Relaxed structures: I41/a CaZnF4(001) on Fd-3m Gd2Ti2O7(100)

2 cells of CaZnF4(001) on 1 of Gd2Ti2O7(100), with [110] along [011]; the film is strained by −3.3% and −3.3% in the plane and +3.2% along its normal. The learned potential PET-MAD placed the film on the substrate, for up to three pairs of terminations. DFT then relaxed up to 6 Å on each side of the interface, with the rest of the substrate held and the rest of the film rigid, and the same atoms of each slab alone.

The interface (14 Ca, 56 F, 16 Gd, 56 O, 16 Ti and 14 Zn atoms), relaxed in r2SCAN+rVV10:
172
Lattice="7.1646 0 0 0 7.1646 0 0 0 56" pbc="T T F"
O 5.513 2.291 7.134
Gd 5.752 0.437 8.386
Ti 5.379 3.554 8.388
O 6.356 5.143 8.871
O 3.74 3.996 8.989
O 3.885 0.129 9.288
O 1.278 2.473 9.413
O 5.597 2.273 9.662
O 0.008 0.127 10.018
Gd 3.258 2.054 10.251
Ti 7.054 5.514 10.643
Gd 3.554 5.621 10.648
Ti 0.162 1.99 10.694
O 0 3.735 11.545
O 1.519 5.792 11.615
O 5.591 5.749 11.678
O 3.566 3.656 11.803
O 1.574 1.573 11.873
O 5.838 1.506 12.028
O 3.573 7.155 12.421
Ti 1.835 0.036 13.138
Ti 5.386 0.123 13.116
Gd 5.361 3.546 13.074
Gd 1.836 3.604 13.137
O 0 0 13.903
O 2.122 1.461 14.37
O 5.043 1.461 14.37
O 0 3.582 14.37
O 2.122 5.704 14.37
O 5.043 5.704 14.37
O 3.582 3.582 14.838
Gd 0 1.791 15.637
Ti 3.582 1.791 15.637
Gd 0 5.373 15.637
Ti 3.582 5.373 15.637
O 3.582 0 16.436
O 0 0 16.903
O 2.122 2.122 16.903
O 5.043 2.122 16.903
O 2.122 5.043 16.903
O 5.043 5.043 16.903
O 0 3.582 17.371
Gd 1.791 0 18.17
Gd 5.373 0 18.17
Ti 1.791 3.582 18.17
Ti 5.373 3.582 18.17
O 3.582 3.582 18.969
O 3.582 0 19.436
O 1.461 2.122 19.436
O 5.704 2.122 19.436
O 1.461 5.043 19.436
O 5.704 5.043 19.436
O 0 0 19.904
Ti 0 1.791 20.703
Gd 3.582 1.791 20.703
Ti 0 5.373 20.703
Gd 3.582 5.373 20.703
O 0 3.582 21.502
O 1.461 1.461 21.969
O 5.704 1.461 21.969
O 3.582 3.582 21.969
O 1.461 5.704 21.969
O 5.704 5.704 21.969
O 3.582 0 22.437
Gd 5.4 3.627 23.239
Ti 5.395 7.14 23.182
Gd 1.769 3.647 23.252
Ti 1.787 7.042 23.254
O 7.148 0.021 23.926
O -0.001 3.589 24.541
O 2.108 5.705 24.481
O 5.12 5.683 24.488
O 2.014 1.498 24.573
O 5.104 1.491 24.598
O 3.583 3.56 24.865
Gd 7.121 1.625 25.648
Ti 3.504 1.751 25.567
Ti 3.805 5.291 25.816
Gd 7.066 5.268 26.043
O 3.627 0.002 26.299
O 0.4 0.028 27.031
O 5.046 4.879 26.98
O 2.211 5.028 27.141
O 2.953 2.216 27.313
O 0.231 3.278 27.303
Ti 1.816 3.483 28.075
Gd 2.265 7.147 28.089
F 1.441 1.773 29.262
O 2.013 4.212 29.781
F 3.782 6.772 29.897
F 0.794 6.656 29.994
F 4.912 2.567 30.291
Ca 3.996 4.597 30.902
Zn 0.72 4.934 30.923
Ca 0.346 1.36 31.088
Zn 4.083 1.046 31.155
F 6.133 5.209 31.604
F 2.454 1.696 31.886
F 5.646 1.092 32.318
F 2.077 4.803 32.38
F 3.909 6.488 32.585
F 0.258 2.972 32.676
F 0.698 7.031 32.829
F 4.293 3.485 32.887
Zn 2.3 6.398 33.741
Zn 5.84 2.802 33.803
Ca 2.279 2.943 33.824
Ca 5.887 6.429 33.777
F 2.641 0.863 34.721
F 6.206 4.432 34.774
F 5.677 1.27 34.91
F 2.112 4.915 34.958
F 0.788 2.619 35.544
F 3.831 3.054 35.55
F 4.37 6.201 35.544
F 0.249 6.637 35.55
Zn 0.522 1.047 36.596
Ca 4.104 1.045 36.596
Ca 0.521 4.627 36.596
Zn 4.104 4.63 36.596
F 2.096 0.763 37.64
F 6.114 1.306 37.649
F 5.678 4.345 37.64
F 2.532 4.888 37.649
F 3.884 2.556 38.37
F 0.741 3.095 38.359
F 0.302 6.138 38.37
F 4.323 6.677 38.359
Zn 2.311 2.837 39.417
Ca 5.895 2.835 39.414
Ca 2.313 6.417 39.414
Zn 5.894 6.419 39.417
F 6.16 0.827 40.467
F 2.04 1.261 40.462
F 2.577 4.409 40.467
F 5.622 4.843 40.462
F 4.37 2.619 41.182
F 0.249 3.054 41.187
F 0.788 6.201 41.182
F 3.831 6.637 41.187
Ca 0.521 1.045 42.234
Zn 4.104 1.047 42.234
Zn 0.522 4.63 42.234
Ca 4.104 4.627 42.234
F 5.678 0.763 43.278
F 2.532 1.306 43.287
F 2.096 4.345 43.278
F 6.114 4.888 43.287
F 0.323 2.543 44.027
F 4.307 3.105 44.013
F 3.905 6.125 44.027
F 0.724 6.687 44.013
Zn 5.895 2.84 45.028
Zn 2.313 6.422 45.028
Ca 2.316 2.836 45.082
Ca 5.898 6.419 45.082
F 2.634 0.828 46.048
F 5.582 1.264 46.045
F 6.216 4.41 46.048
F 1.999 4.846 46.045
F 0.806 2.601 46.925
F 3.835 3.075 46.916
F 4.388 6.183 46.925
F 0.253 6.657 46.916
Ca 4.11 1.048 47.824
Ca 0.527 4.63 47.824
Zn 0.527 1.045 48.033
Zn 4.11 4.628 48.033
F 2.189 0.897 48.905
F 6.032 1.182 48.907
F 5.771 4.479 48.905
F 2.45 4.765 48.907

The strained slab of I41/a CaZnF4(001) alone (14 Ca, 56 F and 14 Zn atoms), relaxed in r2SCAN+rVV10:
84
Lattice="7.1646 0 0 0 7.1646 0 0 0 32" pbc="T T F"
F 4.236 2.695 6.536
F 0.368 2.962 6.54
F 0.654 6.278 6.536
F 3.95 6.544 6.54
Zn 4.103 1.038 7.408
Zn 0.521 4.621 7.408
Ca 0.525 1.038 7.598
Ca 4.107 4.62 7.598
F 5.667 0.757 8.496
F 2.544 1.31 8.508
F 2.085 4.339 8.496
F 6.126 4.892 8.508
F 0.304 2.515 9.375
F 4.325 3.136 9.371
F 3.886 6.097 9.375
F 0.743 6.718 9.371
Ca 2.314 2.835 10.337
Ca 5.897 6.417 10.337
Zn 5.898 2.837 10.4
Zn 2.316 6.419 10.4
F 2.592 0.849 11.4
F 5.614 1.24 11.397
F 6.174 4.431 11.4
F 2.032 4.822 11.397
F 0.79 2.618 12.13
F 3.833 3.054 12.135
F 4.372 6.201 12.13
F 0.25 6.636 12.135
Zn 0.523 1.047 13.181
Ca 4.106 1.044 13.181
Ca 0.523 4.626 13.181
Zn 4.106 4.629 13.181
F 2.098 0.762 14.225
F 6.116 1.305 14.235
F 5.68 4.344 14.225
F 2.533 4.887 14.235
F 0.742 3.094 14.945
F 4.325 6.676 14.945
F 3.886 2.555 14.955
F 0.303 6.138 14.955
Zn 2.313 2.836 16.002
Ca 5.897 2.834 15.999
Ca 2.315 6.416 15.999
Zn 5.895 6.419 16.002
F 2.042 1.26 17.047
F 5.624 4.842 17.047
F 6.161 0.826 17.052
F 2.579 4.409 17.052
F 4.372 2.618 17.768
F 0.25 3.054 17.773
F 0.79 6.201 17.768
F 3.833 6.636 17.773
Ca 0.523 1.044 18.819
Zn 4.106 1.047 18.819
Zn 0.523 4.629 18.819
Ca 4.106 4.626 18.819
F 5.68 0.762 19.863
F 2.533 1.305 19.872
F 2.098 4.344 19.863
F 6.116 4.887 19.872
F 0.324 2.542 20.613
F 4.308 3.104 20.598
F 3.907 6.125 20.613
F 0.726 6.686 20.598
Zn 5.897 2.839 21.613
Zn 2.315 6.422 21.613
Ca 2.317 2.836 21.668
Ca 5.9 6.418 21.668
F 2.636 0.827 22.633
F 5.583 1.263 22.631
F 6.218 4.409 22.633
F 2.001 4.845 22.631
F 0.807 2.6 23.51
F 3.837 3.074 23.501
F 4.39 6.182 23.51
F 0.255 6.657 23.501
Ca 4.112 1.047 24.409
Ca 0.529 4.629 24.409
Zn 0.529 1.044 24.619
Zn 4.112 4.627 24.619
F 2.191 0.896 25.49
F 6.034 1.182 25.492
F 5.773 4.478 25.49
F 2.451 4.764 25.492

The interface (14 Ca, 56 F, 16 Gd, 56 O, 16 Ti and 14 Zn atoms), relaxed in r2SCAN+rVV10:
172
Lattice="7.1646 0 0 0 7.1646 0 0 0 56" pbc="T T F"
O 5.03 2.014 7.137
O 5.033 5.145 7.133
Ti 4.949 3.58 8.042
Gd 5.477 7.16 8.052
O 3.422 3.583 9.17
O 3.854 -0.001 9.383
O 5.863 2.287 9.453
O 5.864 4.877 9.451
O 7.136 7.164 9.881
Gd 3.678 1.801 10.547
Gd 3.675 5.367 10.549
Ti 6.974 1.732 10.728
Ti 6.972 5.425 10.731
O 0.037 3.582 11.506
O 1.577 1.48 11.669
O 1.576 5.686 11.669
O 5.633 1.466 11.915
O 3.62 3.581 11.913
O 5.631 5.698 11.914
O 3.606 7.163 12.427
Ti 1.885 0 13.017
Gd 1.781 3.582 13.039
Gd 5.349 3.583 13.158
Ti 5.394 0 13.259
O 0 0 13.906
O 2.122 1.461 14.374
O 5.043 1.461 14.374
O 0 3.582 14.374
O 2.122 5.704 14.374
O 5.043 5.704 14.374
O 3.582 3.582 14.842
Gd 0 1.791 15.64
Ti 3.582 1.791 15.64
Gd 0 5.373 15.64
Ti 3.582 5.373 15.64
O 3.582 0 16.439
O 0 0 16.907
O 2.122 2.122 16.907
O 5.043 2.122 16.907
O 2.122 5.043 16.907
O 5.043 5.043 16.907
O 0 3.582 17.375
Gd 1.791 0 18.174
Gd 5.373 0 18.174
Ti 1.791 3.582 18.174
Ti 5.373 3.582 18.174
O 3.582 3.582 18.973
O 3.582 0 19.44
O 1.461 2.122 19.44
O 5.704 2.122 19.44
O 1.461 5.043 19.44
O 5.704 5.043 19.44
O 0 0 19.908
Ti 0 1.791 20.707
Gd 3.582 1.791 20.707
Ti 0 5.373 20.707
Gd 3.582 5.373 20.707
O 0 3.582 21.506
O 1.461 1.461 21.973
O 5.704 1.461 21.973
O 3.582 3.582 21.973
O 1.461 5.704 21.973
O 5.704 5.704 21.973
O 3.582 0 22.441
Ti 1.8 0.001 23.105
Gd 1.751 3.584 23.192
Ti 5.442 0 23.338
Gd 5.366 3.58 23.314
O 0.021 0 23.915
O 2.056 1.469 24.457
O 0.032 3.584 24.469
O 2.055 5.697 24.46
O 5.132 1.479 24.657
O 5.131 5.687 24.66
O 3.612 3.583 24.909
Ti 3.392 1.749 25.651
Ti 3.393 5.419 25.651
Gd 0.104 1.788 25.841
Gd 0.103 5.375 25.848
O 3.572 0.001 26.412
O 0.272 0.002 27.009
O 2.277 2.242 26.974
O 2.283 4.922 26.978
O 7.137 3.578 27.239
Gd 2.032 0.008 28.34
Ti 1.448 3.588 28.428
O 1.821 2.086 29.427
O 1.841 5.102 29.426
F 3.742 0.089 29.836
F 6.974 3.674 29.828
F 4.189 3.46 29.863
F 0.238 7.107 29.864
Zn 3.518 1.906 30.749
Zn 0.257 5.352 30.792
Ca 3.651 5.274 31.026
Ca 0.076 1.814 31.077
F 5.76 5.633 31.742
F 5.131 1.506 31.824
F 2.136 1.973 32.109
F 1.621 5.116 32.142
F 3.457 6.794 32.745
F 0.28 0.28 32.767
F 7.013 3.264 32.78
F 3.878 3.865 32.778
Ca 5.441 7.113 33.7
Ca 1.864 3.529 33.81
Zn 5.436 3.517 33.813
Zn 1.875 7.098 33.779
F 2.109 1.51 34.843
F 5.152 1.918 34.785
F 5.728 5.133 34.768
F 1.61 5.539 34.86
F 6.956 0.158 35.536
F 0.331 3.304 35.532
F 3.374 3.74 35.536
F 3.913 6.887 35.532
Zn 0.065 1.733 36.583
Ca 3.647 1.73 36.583
Ca 0.064 5.312 36.583
Zn 3.647 5.315 36.583
F 1.639 1.448 37.627
F 5.657 1.991 37.636
F 5.221 5.03 37.627
F 2.075 5.573 37.636
F 3.866 0.198 38.346
F 0.284 3.78 38.346
F 3.427 3.241 38.357
F 7.009 6.824 38.357
Zn 1.854 3.522 39.404
Ca 5.438 3.52 39.401
Ca 1.856 7.102 39.401
Zn 5.437 7.105 39.404
F 1.583 1.946 40.449
F 5.165 5.528 40.449
F 5.702 1.512 40.454
F 2.12 5.095 40.454
F 3.374 0.158 41.174
F 3.913 3.304 41.169
F 6.956 3.74 41.174
F 0.331 6.887 41.169
Ca 0.064 1.73 42.221
Zn 3.647 1.733 42.221
Zn 0.065 5.315 42.221
Ca 3.647 5.312 42.221
F 5.221 1.448 43.265
F 2.075 1.991 43.274
F 1.639 5.03 43.265
F 5.657 5.573 43.274
F 0.267 0.208 44
F 7.03 3.228 44.014
F 3.849 3.79 44
F 3.448 6.811 44.014
Zn 5.438 3.525 45.015
Zn 1.856 7.108 45.015
Ca 1.859 3.522 45.069
Ca 5.441 7.104 45.069
F 2.177 1.513 46.035
F 5.125 1.949 46.032
F 5.759 5.095 46.035
F 1.542 5.531 46.032
F 6.96 0.178 46.903
F 0.349 3.286 46.912
F 3.378 3.761 46.903
F 3.931 6.869 46.912
Ca 3.653 1.733 47.811
Ca 0.07 5.315 47.811
Zn 0.07 1.731 48.02
Zn 3.653 5.313 48.02
F 1.732 1.582 48.892
F 5.575 1.868 48.894
F 5.314 5.164 48.892
F 1.993 5.45 48.894
